Relaxed structures from a DFT study of these cases:
- Ru (P63/mmc)
- pseudomorphic Ru on Au(110)

They can include metastable forms and reference structures, such as a clean host or a free molecule. Learned potentials proposed many of the starting structures, and made any amorphous part.

Whole layers (Au11Ru, net moment 2.6 μB), relaxed in r2SCAN+rVV10 with the first 3 atoms held:
12
Lattice="2.8996 0 0 0 4.1007 0 0 0 36.5" pbc="T T F"
Au 0 0 2
Au 1.45 2.05 3.45
Au 0 0 4.9
Au 1.45 2.05 6.35
Au 0 0 7.805
Au 1.45 2.05 9.253
Au 0 0 10.708
Au 1.45 2.05 12.157
Au 0 0 13.624
Au 1.45 2.05 15.04
Au 0 0 16.696
Ru 1.45 2.05 17.748

Whole layers (Au11Ru, net moment 1.9 μB), relaxed in PBEsol with the first 3 atoms held:
12
Lattice="2.8872 0 0 0 4.0832 0 0 0 36.3441" pbc="T T F"
Au 0 0 1.992
Au 1.444 2.042 3.435
Au 0 0 4.879
Au 1.444 2.042 6.321
Au 0 0 7.765
Au 1.444 2.042 9.209
Au 0 0 10.652
Au 1.444 2.042 12.094
Au 0 0 13.552
Au 1.444 2.042 14.942
Au 0 0 16.65
Ru 1.444 2.042 17.595

Whole layers (Au11Ru, net moment 1.9 μB), relaxed in rev-vdW-DF2 with the first 3 atoms held:
12
Lattice="2.9225 0 0 0 4.133 0 0 0 36.7876" pbc="T T F"
Au 0 0 2.016
Au 1.461 2.067 3.477
Au 0 0 4.938
Au 1.461 2.067 6.401
Au 0 0 7.861
Au 1.461 2.067 9.325
Au 0 0 10.784
Au 1.461 2.067 12.246
Au 0 0 13.72
Au 1.461 2.067 15.129
Au 0 0 16.866
Ru 1.461 2.067 17.812

Whole layers (Au11Ru, net moment 2.3 μB), relaxed in RPBE with the first 3 atoms held:
12
Lattice="2.9686 0 0 0 4.1982 0 0 0 37.368" pbc="T T F"
Au 0 0 2.048
Au 1.484 2.099 3.532
Au 0 0 5.016
Au 1.484 2.099 6.503
Au 0 0 7.986
Au 1.484 2.099 9.476
Au 0 0 10.957
Au 1.484 2.099 12.45
Au 0 0 13.94
Au 1.484 2.099 15.388
Au 0 0 17.15
Ru 1.484 2.099 18.11

Whole layers (Au11Ru2), relaxed in PBEsol with the first 3 atoms held:
13
Lattice="2.8872 0 0 0 4.0832 0 0 0 36.3441" pbc="T T F"
Au 0 0 1.992
Au 1.444 2.042 3.435
Au 0 0 4.879
Au 1.447 2.042 6.319
Au 0.007 0 7.772
Au 1.455 2.042 9.208
Au 0.015 0 10.66
Au 1.462 2.042 12.105
Au 0.021 0 13.535
Au 1.467 2.042 15.015
Au 0.024 0 16.362
Ru 1.469 2.042 17.968
Ru 0.027 0 18.916

Whole layers (Au11Ru2), relaxed in rev-vdW-DF2 with the first 3 atoms held:
13
Lattice="2.9225 0 0 0 4.133 0 0 0 36.7876" pbc="T T F"
Au 0 0 2.016
Au 1.461 2.067 3.477
Au 0 0 4.938
Au 1.463 2.067 6.398
Au 0.005 0 7.869
Au 1.469 2.067 9.324
Au 0.01 0 10.794
Au 1.473 2.067 12.259
Au 0.014 0 13.705
Au 1.477 2.067 15.208
Au 0.016 0 16.562
Ru 1.479 2.067 18.191
Ru 0.018 0 19.14

Whole layers (Au11Ru2, net moment 1.1 μB), relaxed in RPBE with the first 3 atoms held:
13
Lattice="2.9686 0 0 0 4.1982 0 0 0 37.368" pbc="T T F"
Au 0 0 2.048
Au 1.484 2.099 3.532
Au 0 0 5.016
Au 1.483 2.099 6.5
Au 2.967 0 7.995
Au 1.482 2.099 9.473
Au 2.966 0 10.966
Au 1.48 2.099 12.458
Au 2.962 0 13.923
Au 1.49 2.099 15.462
Au 0.002 0 16.828
Ru 1.615 2.099 18.538
Ru 0.434 0 19.413

Whole layers (Au11Ru2, net moment 1.9 μB), relaxed in r2SCAN+rVV10 with the first 3 atoms held:
13
Lattice="2.8996 0 0 0 4.1007 0 0 0 36.5" pbc="T T F"
Au 0 0 2
Au 1.45 2.05 3.45
Au 0 0 4.9
Au 1.45 2.05 6.349
Au 0 0 7.806
Au 1.45 2.05 9.252
Au 2.899 0 10.706
Au 1.451 2.05 12.164
Au 0.003 0 13.593
Au 1.449 2.05 15.093
Au 0.009 0 16.438
Ru 1.322 2.05 18.129
Ru 2.477 0 19.002

Whole layers (Au11Ru2, net moment 0.9 μB), relaxed in r2SCAN+rVV10 with the first 3 atoms held:
13
Lattice="2.8996 0 0 0 4.1007 0 0 0 36.5" pbc="T T F"
Au 0 0 2
Au 1.45 2.05 3.45
Au 0 0 4.9
Au 1.45 2.05 6.349
Au 0 0 7.807
Au 1.45 2.05 9.252
Au 0 0 10.706
Au 1.45 2.05 12.165
Au 0 0 13.593
Au 1.45 2.05 15.092
Au 0 0 16.436
Ru 1.45 2.05 18.082
Ru 0 0 19.014

Whole layers (Au11Ru2), relaxed in r2SCAN+rVV10 with the first 3 atoms held:
13
Lattice="2.8996 0 0 0 4.1007 0 0 0 36.5" pbc="T T F"
Au 0 0 2
Au 1.45 2.05 3.45
Au 0 0 4.9
Au 1.45 2.05 6.35
Au 0 0 7.804
Au 1.45 2.05 9.249
Au 0 0 10.707
Au 1.45 2.05 12.152
Au 0 0 13.609
Au 1.45 2.05 15.051
Au 0 0 16.512
Ru 1.45 2.05 17.902
Ru 1.45 0 19.009

Whole layers (Au11Ru2, net moment 2.2 μB), relaxed in r2SCAN+rVV10 with the first 3 atoms held:
13
Lattice="2.8996 0 0 0 4.1007 0 0 0 36.5" pbc="T T F"
Au 0 0 2
Au 1.45 2.05 3.45
Au 0 0 4.9
Au 1.45 2.05 6.349
Au 0 0 7.807
Au 1.45 2.05 9.25
Au 0 0 10.71
Au 1.45 2.05 12.159
Au 0 0 13.598
Au 1.45 2.05 15.099
Au 0 0 16.445
Ru 0 2.05 18.242
Ru 1.45 0 18.922

Whole layers (Au11Ru2), relaxed in r2SCAN+rVV10 with the first 3 atoms held:
13
Lattice="2.8996 0 0 0 4.1007 0 0 0 36.5" pbc="T T F"
Au 0 0 2
Au 1.45 2.05 3.45
Au 0 0 4.9
Au 1.45 2.05 6.347
Au 0 0 7.806
Au 1.45 2.05 9.247
Au 0 0 10.705
Au 1.45 2.05 12.157
Au 0 0 13.583
Au 1.45 2.05 15.104
Au 0 0 16.401
Ru 0 2.05 18.209
Ru 0 0 19.253

Whole layers (Au11Ru2, net moment 1.9 μB), relaxed in r2SCAN+rVV10 with the first 3 atoms held:
13
Lattice="2.8996 0 0 0 4.1007 0 0 0 36.5" pbc="T T F"
Au 0 0 2
Au 1.45 2.05 3.45
Au 0 0 4.9
Au 1.45 2.05 6.349
Au 0.001 0 7.806
Au 1.451 2.05 9.252
Au 0.002 4.1 10.706
Au 1.451 2.049 12.163
Au 0 4.099 13.593
Au 1.454 2.048 15.093
Au 2.894 4.098 16.438
Ru 1.583 2.046 18.129
Ru 0.427 4.096 19.002

Whole layers (Au11Ru3), relaxed in PBEsol with the first 3 atoms held:
14
Lattice="2.8872 0 0 0 4.0832 0 0 0 36.3441" pbc="T T F"
Au 0 0 1.992
Au 1.444 2.042 3.435
Au 0 0 4.879
Au 1.443 2.042 6.319
Au 2.885 0 7.772
Au 1.441 2.042 9.206
Au 2.883 0 10.662
Au 1.439 2.042 12.098
Au 2.881 0 13.551
Au 1.437 2.042 14.991
Au 2.879 0 16.444
Ru 1.434 2.042 17.828
Ru 2.878 0 19.195
Ru 1.435 2.042 20.156

Whole layers (Au11Ru3), relaxed in rev-vdW-DF2 with the first 3 atoms held:
14
Lattice="2.9225 0 0 0 4.133 0 0 0 36.7876" pbc="T T F"
Au 0 0 2.016
Au 1.461 2.067 3.477
Au 0 0 4.938
Au 1.46 2.067 6.398
Au 2.921 0 7.868
Au 1.459 2.067 9.321
Au 2.919 0 10.794
Au 1.457 2.067 12.25
Au 2.918 0.001 13.72
Au 1.456 2.067 15.179
Au 2.916 0.001 16.649
Ru 1.454 2.067 18.042
Ru 2.915 0.001 19.424
Ru 1.455 2.067 20.383

Whole layers (Au11Ru3, net moment 0.8 μB), relaxed in RPBE with the first 3 atoms held:
14
Lattice="2.9686 0 0 0 4.1982 0 0 0 37.368" pbc="T T F"
Au 0 0 2.048
Au 1.484 2.099 3.532
Au 0 0 5.016
Au 1.485 2.099 6.501
Au 0.002 0 7.995
Au 1.487 2.099 9.472
Au 0.004 0 10.971
Au 1.49 2.099 12.45
Au 0.008 0 13.945
Au 1.494 2.099 15.43
Au 0.008 0 16.921
Ru 1.492 2.099 18.337
Ru 0.009 0 19.737
Ru 1.495 2.099 20.672

Whole layers (Au11Ru3, net moment 2.1 μB), relaxed in r2SCAN+rVV10 with the first 3 atoms held:
14
Lattice="2.8996 0 0 0 4.1007 0 0 0 36.5" pbc="T T F"
Au 0 0 2
Au 1.45 2.05 3.45
Au 0 0 4.9
Au 1.448 2.05 6.348
Au 2.897 0 7.81
Au 1.445 2.051 9.249
Au 2.894 0.001 10.715
Au 1.443 2.051 12.154
Au 2.891 0.001 13.62
Au 1.441 2.051 15.064
Au 2.89 0.001 16.518
Ru 1.44 2.051 17.919
Ru 2.889 0.001 19.298
Ru 1.439 2.051 20.244

Whole layers (Au11Ru3), relaxed in r2SCAN+rVV10 with the first 3 atoms held:
14
Lattice="2.8996 0 0 0 4.1007 0 0 0 36.5" pbc="T T F"
Au 0 0 2
Au 1.45 2.05 3.45
Au 0 0 4.9
Au 1.45 2.05 6.347
Au 0 0 7.803
Au 1.45 2.05 9.247
Au 0 0 10.699
Au 1.45 2.051 12.157
Au 0 0 13.581
Au 1.45 2.051 15.085
Au 0 0 16.434
Ru 1.45 2.051 18.02
Ru 0 0.001 19.088
Ru 0 2.051 20.177

Whole layers (Au11Ru3, net moment 1.1 μB), relaxed in r2SCAN+rVV10 with the first 3 atoms held:
14
Lattice="2.8996 0 0 0 4.1007 0 0 0 36.5" pbc="T T F"
Au 0 0 2
Au 1.45 2.05 3.45
Au 0 0 4.9
Au 1.45 2.05 6.35
Au 0 0 7.806
Au 1.45 2.05 9.251
Au 0 0 10.71
Au 1.45 2.051 12.155
Au 0 0 13.613
Au 1.45 2.051 15.054
Au 0 0 16.556
Ru 1.45 2.051 17.816
Ru 1.45 0 19.21
Ru 0 2.051 19.905

Whole layers (Au11Ru3, net moment 1.2 μB), relaxed in r2SCAN+rVV10 with the first 3 atoms held:
14
Lattice="2.8996 0 0 0 4.1007 0 0 0 36.5" pbc="T T F"
Au 0 0 2
Au 1.45 2.05 3.45
Au 0 0 4.9
Au 1.45 2.05 6.351
Au 0 0 7.807
Au 1.45 2.05 9.252
Au 0 0 10.711
Au 1.45 2.05 12.157
Au 0 0 13.62
Au 1.45 2.051 15.049
Au 0 0 16.583
Ru 1.45 2.051 17.82
Ru 1.45 0 19.333
Ru 1.45 2.051 20.341

Whole layers (Au11Ru3), relaxed in r2SCAN+rVV10 with the first 3 atoms held:
14
Lattice="2.8996 0 0 0 4.1007 0 0 0 36.5" pbc="T T F"
Au 0 0 2
Au 1.45 2.05 3.45
Au 0 0 4.9
Au 1.45 2.05 6.346
Au 0 0 7.806
Au 1.45 2.051 9.247
Au 0 0.001 10.704
Au 1.45 2.051 12.159
Au 0 0.001 13.58
Au 1.45 2.052 15.113
Au 0 0.001 16.419
Ru 0 2.052 18.136
Ru 1.45 0.002 19.032
Ru 1.45 2.052 20.198

Whole layers (Au11Ru3, net moment 2.6 μB), relaxed in r2SCAN+rVV10 with the first 3 atoms held:
14
Lattice="2.8996 0 0 0 4.1007 0 0 0 36.5" pbc="T T F"
Au 0 0 2
Au 1.45 2.05 3.45
Au 0 0 4.9
Au 1.45 2.049 6.347
Au 0 4.099 7.808
Au 1.45 2.047 9.25
Au 0 4.096 10.709
Au 1.45 2.045 12.161
Au 0 4.094 13.593
Au 1.45 2.042 15.107
Au 0 4.091 16.448
Ru 0 2.04 18.124
Ru 1.45 4.09 19.114
Ru 0 2.037 20.413

Whole layers (Au11Ru3, net moment 0.5 μB), relaxed in r2SCAN+rVV10 with the first 3 atoms held:
14
Lattice="2.8996 0 0 0 4.1007 0 0 0 36.5" pbc="T T F"
Au 0 0 2
Au 1.45 2.05 3.45
Au 0 0 4.9
Au 1.45 2.05 6.347
Au 0 0 7.806
Au 1.45 2.05 9.249
Au 0 0 10.703
Au 1.45 2.05 12.164
Au 0 0 13.575
Au 1.45 2.05 15.137
Au 0 0 16.394
Ru 0 2.05 18.072
Ru 0 0 19.407
Ru 1.45 2.051 20.149

Whole layers (Au11Ru3, net moment 1.8 μB), relaxed in r2SCAN+rVV10 with the first 3 atoms held:
14
Lattice="2.8996 0 0 0 4.1007 0 0 0 36.5" pbc="T T F"
Au 0 0 2
Au 1.45 2.05 3.45
Au 0 0 4.9
Au 1.45 2.05 6.348
Au 0 0 7.805
Au 1.45 2.05 9.25
Au 0 0 10.703
Au 1.45 2.05 12.165
Au 0 0 13.579
Au 1.45 2.05 15.119
Au 0 0 16.418
Ru 0 2.05 18.08
Ru 0 4.1 19.58
Ru 0 2.05 20.611

Whole layers (Au11Ru3), relaxed in PBEsol with the first 3 atoms held:
14
Lattice="2.8872 0 0 0 4.0832 0 0 0 36.3441" pbc="T T F"
Au 0 0 1.992
Au 1.444 2.042 3.435
Au 0 0 4.879
Au 1.444 2.042 6.319
Au 0 0 7.77
Au 1.444 2.042 9.206
Au 0 0 10.66
Au 1.444 2.042 12.096
Au 0 0 13.551
Au 1.444 2.042 14.98
Au 0 0 16.48
Ru 1.444 2.042 17.728
Ru 1.444 0 19.13
Ru 0 2.042 19.822

Whole layers (Au11Ru3), relaxed in rev-vdW-DF2 with the first 3 atoms held:
14
Lattice="2.9225 0 0 0 4.133 0 0 0 36.7876" pbc="T T F"
Au 0 0 2.016
Au 1.461 2.067 3.477
Au 0 0 4.938
Au 1.461 2.067 6.399
Au 0 0 7.866
Au 1.461 2.067 9.322
Au 0 0 10.793
Au 1.461 2.067 12.248
Au 0 0 13.719
Au 1.461 2.067 15.167
Au 0 0 16.684
Ru 1.461 2.067 17.94
Ru 1.461 0 19.345
Ru 0 2.067 20.038

Whole layers (Au11Ru3), relaxed in RPBE with the first 3 atoms held:
14
Lattice="2.9686 0 0 0 4.1982 0 0 0 37.368" pbc="T T F"
Au 0 0 2.048
Au 1.484 2.099 3.532
Au 0 0 5.016
Au 1.484 2.099 6.502
Au 0 0 7.991
Au 1.484 2.099 9.471
Au 0 0 10.965
Au 1.484 2.099 12.445
Au 0 0 13.939
Au 1.484 2.099 15.413
Au 0 0 16.958
Ru 1.484 2.099 18.22
Ru 1.484 0 19.62
Ru 0 2.099 20.312

Whole layers (Au11Ru, net moment 2.3 μB), relaxed in r2SCAN+rVV10 with the first 3 atoms held:
12
Lattice="2.8996 0 0 0 4.1007 0 0 0 36.5" pbc="T T F"
Au 0 0 2
Au 1.45 2.05 3.45
Au 0 0 4.9
Au 1.45 2.05 6.346
Au 0 0 7.802
Au 1.45 2.05 9.245
Au 0 0 10.706
Au 1.45 2.05 12.138
Au 0 0 13.624
Au 1.45 2.05 15.029
Ru 0 0 16.516
Au 1.45 2.05 17.788

Whole layers (Au11Ru, net moment 1.6 μB), relaxed in PBEsol with the first 3 atoms held:
12
Lattice="2.8872 0 0 0 4.0832 0 0 0 36.3441" pbc="T T F"
Au 0 0 1.992
Au 1.444 2.042 3.435
Au 0 0 4.879
Au 1.444 2.042 6.316
Au 0 0 7.766
Au 1.444 2.042 9.2
Au 0 0 10.654
Au 1.444 2.042 12.078
Au 0 0 13.547
Au 1.444 2.042 14.937
Ru 0 0 16.391
Au 1.444 2.042 17.644

Whole layers (Au11Ru, net moment 1.8 μB), relaxed in rev-vdW-DF2 with the first 3 atoms held:
12
Lattice="2.9225 0 0 0 4.133 0 0 0 36.7876" pbc="T T F"
Au 0 0 2.016
Au 1.461 2.067 3.477
Au 0 0 4.938
Au 1.461 2.067 6.396
Au 0 0 7.865
Au 1.461 2.067 9.317
Au 0 0 10.792
Au 1.461 2.067 12.234
Au 0 0 13.725
Au 1.461 2.067 15.135
Ru 0 0 16.594
Au 1.461 2.067 17.883

Whole layers (Au11Ru, net moment 2.1 μB), relaxed in RPBE with the first 3 atoms held:
12
Lattice="2.9686 0 0 0 4.1982 0 0 0 37.368" pbc="T T F"
Au 0 0 2.048
Au 1.484 2.099 3.532
Au 0 0 5.016
Au 1.484 2.099 6.497
Au 0 0 7.989
Au 1.484 2.099 9.464
Au 0 0 10.963
Au 1.484 2.099 12.427
Au 0 0 13.95
Au 1.484 2.099 15.381
Ru 0 0 16.863
Au 1.484 2.099 18.176
